Relaxed structures: I4/mcm SrS2(112) on F-43m GaAs(100)

2 cells of SrS2(112) on 6 of GaAs(100), with [11-1] along [001]; the film is strained by −1.8% and −1.9% in the plane and +1.4% along its normal. The learned potential PET-MAD placed the film on the substrate, for up to three pairs of terminations. DFT then relaxed up to 6 Å on each side of the interface, with the rest of the substrate held and the rest of the film rigid, and the same atoms of each slab alone.

The interface (48 As, 48 Ga, 56 S and 28 Sr atoms), relaxed in r2SCAN+rVV10:
180
Lattice="3.9949 3.9949 0 -11.9848 11.9848 0 0 0 56" pbc="T T F"
Ga 0.001 -0.001 7.362
Ga -3.994 3.994 7.362
Ga -7.989 7.989 7.362
As -0.006 2.286 7.457
As -0.003 5.702 7.456
As -4.001 6.281 7.457
As -3.998 9.697 7.456
As -7.996 10.276 7.457
As -7.993 13.692 7.456
Ga 1.994 1.995 8.964
Ga -2.001 5.99 8.964
Ga 1.993 5.991 8.963
Ga -5.996 9.985 8.964
Ga -2.002 9.986 8.963
Ga -5.997 13.981 8.963
As -2 3.992 10.412
As 1.999 3.991 10.411
As -5.995 7.987 10.412
As -1.996 7.986 10.411
As -9.99 11.982 10.412
As -5.991 11.981 10.411
Ga 0 0 11.819
Ga -3.995 3.995 11.819
Ga 0 3.995 11.819
Ga -7.99 7.99 11.819
Ga -3.995 7.99 11.819
Ga -7.99 11.985 11.819
As 0 1.998 13.232
As -3.995 5.992 13.232
As 0 5.992 13.232
As -7.99 9.987 13.232
As -3.995 9.987 13.232
As -7.99 13.982 13.232
Ga -1.997 1.998 14.644
Ga 1.997 1.997 14.644
Ga -5.992 5.992 14.644
Ga -1.997 5.992 14.644
Ga -9.987 9.987 14.644
Ga -5.992 9.987 14.644
As -1.997 3.995 16.056
As 1.997 3.995 16.056
As -5.992 7.99 16.056
As -1.997 7.99 16.056
As -9.987 11.985 16.056
As -5.992 11.985 16.056
Ga 0 0 17.469
Ga -3.995 3.995 17.469
Ga 0 3.995 17.469
Ga -7.99 7.99 17.469
Ga -3.995 7.99 17.469
Ga -7.99 11.985 17.469
As 0 1.998 18.881
As -3.995 5.992 18.881
As 0 5.992 18.881
As -7.99 9.987 18.881
As -3.995 9.987 18.881
As -7.99 13.982 18.881
Ga -1.997 1.998 20.294
Ga 1.998 1.998 20.294
Ga -5.992 5.992 20.294
Ga -1.997 5.992 20.294
Ga -9.987 9.987 20.294
Ga -5.992 9.987 20.294
As -1.997 3.995 21.706
As 1.997 3.995 21.706
As -5.992 7.99 21.706
As -1.997 7.99 21.706
As -9.987 11.985 21.706
As -5.992 11.985 21.706
Ga 0 3.954 23.099
Ga -7.988 8.017 23.143
Ga -4.003 8.015 23.097
Ga 0.003 7.986 23.104
Ga -7.989 11.995 23.128
Ga -7.987 15.955 23.143
As 0.061 1.982 24.544
As -3.974 6.014 24.477
As -0.048 5.959 24.463
As -4.026 9.989 24.529
As -7.978 10.027 24.566
As -7.998 13.962 24.584
Ga -5.972 5.976 25.848
Ga 1.972 5.953 25.794
Ga -2.011 6.016 25.939
Ga -9.98 10.005 25.987
Ga -5.986 10.057 26.027
Ga -9.964 13.942 26.082
As -2.34 3.907 27.243
As -6.231 7.909 27.332
As 2.196 4.098 27.402
As -1.74 8.051 27.402
As -5.684 12.092 27.499
As -10.186 11.897 27.569
Ga -0.09 4.055 27.881
Ga -4.003 8.038 28.039
Ga -7.9 11.871 28.35
S -6.954 9.982 29.839
S -0.802 4.098 30.068
Sr -3.877 3.931 30.191
Sr -0.632 0.984 30.32
Sr -6.889 7.084 30.356
Sr -9.805 10.009 30.44
S 2.041 2.244 30.542
S -2.665 6.609 30.531
S -4.033 8.201 30.48
S -8.492 12.745 30.622
S -5.8 11.046 31.239
S 0.487 5.142 31.347
S -1.6 9.245 32.518
S -7.527 15.244 32.621
S -1.222 2.083 33.34
S -7.28 8.027 33.306
S -8.744 9.537 33.342
Sr 1.546 3.29 33.392
S -2.707 3.581 33.353
Sr -1.478 6.311 33.359
Sr -4.514 9.262 33.374
Sr -7.486 12.289 33.422
S -4.494 6.292 33.991
S -10.431 12.313 34.072
S -0.305 4.475 35.53
S -6.297 10.468 35.53
Sr -0.259 1.531 36.248
S 2.498 2.781 36.245
Sr -3.259 4.517 36.245
S -2.023 7.267 36.246
Sr -6.251 7.524 36.248
S -3.494 8.774 36.245
Sr -9.252 10.509 36.245
S -8.016 13.259 36.246
S 0.781 5.567 36.959
S -5.211 11.56 36.959
S -5.055 5.718 38.43
S -11.047 11.71 38.43
S -0.781 2.517 39.145
Sr 1.978 3.761 39.144
S -2.252 4.024 39.145
Sr -1.014 6.769 39.147
S -6.773 8.509 39.145
Sr -4.015 9.754 39.144
S -8.244 10.016 39.145
Sr -7.007 12.761 39.147
S -3.969 6.81 39.859
S -9.961 12.802 39.859
S 0.183 4.963 41.329
S -5.81 10.955 41.329
Sr 0.228 2.018 42.047
S 2.986 3.268 42.044
Sr -2.772 5.004 42.044
S -1.536 7.754 42.045
Sr -5.764 8.011 42.047
S -3.007 9.261 42.044
Sr -8.765 10.996 42.044
S -7.528 13.746 42.045
S 1.268 6.054 42.758
S -4.724 12.047 42.758
S -4.581 6.194 44.202
S -10.574 12.187 44.202
S -0.272 3.029 44.936
S -1.757 4.51 44.936
Sr -0.529 7.26 44.95
S -6.265 9.021 44.936
S -7.75 10.502 44.936
Sr -6.522 13.253 44.95
Sr 2.479 4.256 44.953
Sr -3.513 10.248 44.953
S -3.496 7.276 45.649
S -9.489 13.268 45.649
S 0.742 5.523 47.189
S -5.25 11.515 47.189
Sr 0.642 2.485 47.749
Sr -2.298 5.419 47.748
Sr -5.351 8.477 47.749
Sr -8.291 11.412 47.748
S 3.439 3.719 47.84
S -1.066 8.22 47.835
S -2.553 9.712 47.84
S -7.058 14.213 47.835
S -2.17 2.609 48.637
S -8.162 8.602 48.637

The strained slab of I4/mcm SrS2(112) alone (56 S and 28 Sr atoms), relaxed in r2SCAN+rVV10:
84
Lattice="3.9949 3.9949 0 -11.9848 11.9848 0 0 0 32" pbc="T T F"
S -0.877 3.911 6.537
S -6.869 9.904 6.536
S 2.019 2.308 7.322
S -2.481 6.806 7.323
S -3.972 8.302 7.323
S -8.472 12.799 7.324
Sr -0.732 1.107 7.397
Sr -3.682 4.054 7.396
Sr -6.724 7.1 7.397
Sr -9.673 10.047 7.396
S 0.23 5.018 7.962
S -5.762 11.011 7.961
S -1.534 9.247 9.488
S -7.526 15.239 9.488
S -1.278 2.024 10.213
Sr 1.489 3.267 10.182
S -2.763 3.508 10.211
Sr -1.52 6.273 10.182
S -7.27 8.017 10.213
Sr -4.503 9.26 10.182
S -8.755 9.5 10.211
Sr -7.512 12.266 10.182
S -4.448 6.329 10.938
S -10.44 12.322 10.938
S -0.31 4.474 12.383
S -6.302 10.466 12.383
Sr -0.264 1.53 13.1
S 2.493 2.78 13.098
Sr -3.264 4.515 13.097
S -2.028 7.265 13.098
Sr -6.256 7.522 13.1
S -3.499 8.772 13.098
Sr -9.257 10.507 13.097
S -8.021 13.258 13.098
S 0.776 5.566 13.811
S -5.216 11.558 13.811
S -5.06 5.716 15.282
S -11.052 11.708 15.282
S -0.786 2.515 15.998
Sr 1.973 3.76 15.996
S -2.257 4.022 15.997
Sr -1.019 6.767 16
S -6.778 8.508 15.998
Sr -4.02 9.752 15.996
S -8.249 10.014 15.997
Sr -7.012 12.759 16
S -3.974 6.808 16.711
S -9.966 12.8 16.711
S 0.177 4.961 18.182
S -5.815 10.953 18.182
Sr 0.223 2.017 18.899
S 2.981 3.267 18.897
Sr -2.777 5.002 18.896
S -1.541 7.752 18.897
Sr -5.769 8.009 18.899
S -3.012 9.259 18.897
Sr -8.77 10.994 18.896
S -7.534 13.745 18.897
S 1.263 6.053 19.61
S -4.729 12.045 19.61
S -4.587 6.193 21.054
S -10.579 12.185 21.054
S -0.277 3.027 21.788
Sr 2.474 4.254 21.805
S -1.762 4.508 21.788
Sr -0.534 7.259 21.802
S -6.27 9.019 21.788
Sr -3.518 10.246 21.805
S -7.755 10.5 21.788
Sr -6.527 13.251 21.802
S -3.501 7.274 22.501
S -9.494 13.266 22.501
S 0.737 5.521 24.041
S -5.255 11.513 24.041
Sr 0.637 2.483 24.602
Sr -2.303 5.418 24.6
Sr -5.356 8.475 24.602
Sr -8.296 11.41 24.6
S 3.434 3.717 24.693
S -1.071 8.218 24.687
S -2.558 9.71 24.693
S -7.063 14.211 24.687
S -2.175 2.608 25.489
S -8.167 8.6 25.489

The interface (48 As, 48 Ga, 56 S and 28 Sr atoms), relaxed in r2SCAN+rVV10:
180
Lattice="3.9949 3.9949 0 -11.9848 11.9848 0 0 0 57.6" pbc="T T F"
As 0.002 5.972 7.286
As -3.992 9.967 7.286
As -7.987 13.962 7.286
Ga -1.498 5.989 9.071
Ga 1.494 5.989 9.078
Ga -5.493 9.984 9.071
Ga -2.501 9.984 9.078
Ga -9.488 13.979 9.071
Ga -6.496 13.979 9.078
As -1.998 3.994 10.398
As 1.998 3.991 10.399
As -5.993 7.989 10.398
As -1.997 7.986 10.399
As -9.988 11.984 10.398
As -5.991 11.981 10.399
Ga 0 0.022 11.831
Ga -3.995 4.017 11.831
Ga -0.001 3.974 11.83
Ga -7.99 8.011 11.831
Ga -3.996 7.969 11.83
Ga -7.991 11.964 11.83
As 0 1.998 13.246
As -3.995 5.992 13.246
As 0 5.992 13.246
As -7.99 9.987 13.246
As -3.995 9.987 13.246
As -7.99 13.982 13.246
Ga -1.997 1.998 14.658
Ga 1.997 1.997 14.658
Ga -5.992 5.992 14.658
Ga -1.997 5.992 14.658
Ga -9.987 9.987 14.658
Ga -5.992 9.987 14.658
As -1.997 3.995 16.071
As 1.997 3.995 16.071
As -5.992 7.99 16.071
As -1.997 7.99 16.071
As -9.987 11.985 16.071
As -5.992 11.985 16.071
Ga 0 0 17.483
Ga -3.995 3.995 17.483
Ga 0 3.995 17.483
Ga -7.99 7.99 17.483
Ga -3.995 7.99 17.483
Ga -7.99 11.985 17.483
As 0 1.998 18.895
As -3.995 5.992 18.895
As 0 5.992 18.895
As -7.99 9.987 18.895
As -3.995 9.987 18.895
As -7.99 13.982 18.895
Ga -1.997 1.998 20.308
Ga 1.998 1.998 20.308
Ga -5.992 5.992 20.308
Ga -1.997 5.992 20.308
Ga -9.987 9.987 20.308
Ga -5.992 9.987 20.308
As -1.997 3.995 21.72
As 1.997 3.995 21.72
As -5.992 7.99 21.72
As -1.997 7.99 21.72
As -9.987 11.985 21.72
As -5.992 11.985 21.72
Ga 0 0 23.133
Ga -3.995 3.995 23.133
Ga 0 3.995 23.133
Ga -7.99 7.99 23.133
Ga -3.995 7.99 23.133
Ga -7.99 11.985 23.133
As 0.044 1.999 24.518
As -4.06 5.987 24.509
As 0.011 5.987 24.541
As -7.985 9.993 24.572
As -4.04 9.983 24.553
As -7.971 13.998 24.559
Ga -1.932 1.971 25.91
Ga -2.062 5.954 25.862
Ga 2.017 2.037 25.97
Ga -6.004 10.049 26.039
Ga -2.049 9.994 25.956
Ga -5.984 13.968 26.009
As -2.025 3.97 27.287
As -1.99 7.92 27.328
As 1.956 4.046 27.409
As -6.154 7.987 27.418
As -9.99 12.046 27.379
As -5.914 12.029 27.497
Ga -4.084 7.298 28.338
Ga 0.014 7.272 28.669
Ga -0.002 0.186 28.766
Ga -0.11 4.487 28.755
Ga -8.013 12.164 28.799
Ga -3.987 11.677 29.238
As -3.555 5.463 29.888
S -7.864 14.189 30.023
As 0.35 2.358 30.1
As -7.302 10.166 30.108
S -5.131 5.417 31.543
Sr -4.315 9.536 31.969
S -0.847 2.182 32.105
Sr -1.123 6.297 32.093
S -2.43 3.532 32.219
S -8.362 9.583 32.166
Sr 2.353 3.197 32.291
Sr -7.227 12.472 32.296
S -6.937 8.09 32.469
S -10.219 12.264 32.886
S -4.092 6.55 32.978
S 0.193 4.56 34.234
S -5.89 10.607 34.361
S -1.54 7.416 35.018
S -3.046 8.897 34.98
Sr 0.253 1.623 35.061
Sr -2.777 4.642 35.09
Sr -8.881 10.7 35.076
Sr -5.828 7.699 35.169
S -7.575 13.389 35.174
S -9.034 14.884 35.209
S 1.224 5.663 35.716
S -4.805 11.712 35.793
S -4.621 5.855 37.271
S -10.614 11.847 37.271
S -0.323 2.665 37.986
Sr 2.422 3.903 37.988
S -1.83 4.136 37.986
Sr -0.585 6.895 37.985
S -6.315 8.658 37.986
Sr -3.57 9.895 37.988
S -7.822 10.128 37.986
Sr -6.578 12.887 37.985
S -3.529 6.94 38.7
S -9.522 12.933 38.7
S 0.616 5.099 40.171
S -5.377 11.092 40.171
Sr 0.657 2.145 40.885
Sr -2.328 5.145 40.888
S -1.078 7.902 40.886
Sr -5.335 8.137 40.885
S -2.585 9.373 40.886
Sr -8.321 11.137 40.888
S -7.071 13.895 40.886
S -8.578 15.366 40.886
S 1.708 6.185 41.599
S -4.285 12.178 41.599
S -4.134 6.342 43.07
S -10.127 12.334 43.07
S 0.164 3.152 43.785
Sr 2.909 4.39 43.788
S -1.343 4.623 43.786
Sr -0.098 7.382 43.784
S -5.828 9.145 43.785
Sr -3.083 10.382 43.788
S -7.335 10.616 43.786
Sr -6.091 13.374 43.784
S -3.042 7.428 44.499
S -9.035 13.42 44.499
S 1.093 5.573 45.943
S -4.9 11.565 45.943
Sr 1.151 2.646 46.694
Sr -1.836 5.63 46.691
S -0.592 8.397 46.677
Sr -4.841 8.639 46.694
S -2.073 9.882 46.676
Sr -7.829 11.622 46.691
S -6.585 14.389 46.677
S -8.066 15.874 46.676
S -1.821 2.663 47.39
S -7.814 8.655 47.39
S -3.574 6.901 48.929
S -9.566 12.894 48.929
Sr -0.62 0.808 49.49
Sr -3.677 3.861 49.489
Sr -6.612 6.801 49.49
Sr -9.67 9.853 49.489
S 0.615 3.606 49.581
S -0.877 5.093 49.575
S -5.378 9.598 49.581
S -6.869 11.086 49.575
S -2.493 7.984 50.378
S -8.485 13.977 50.378
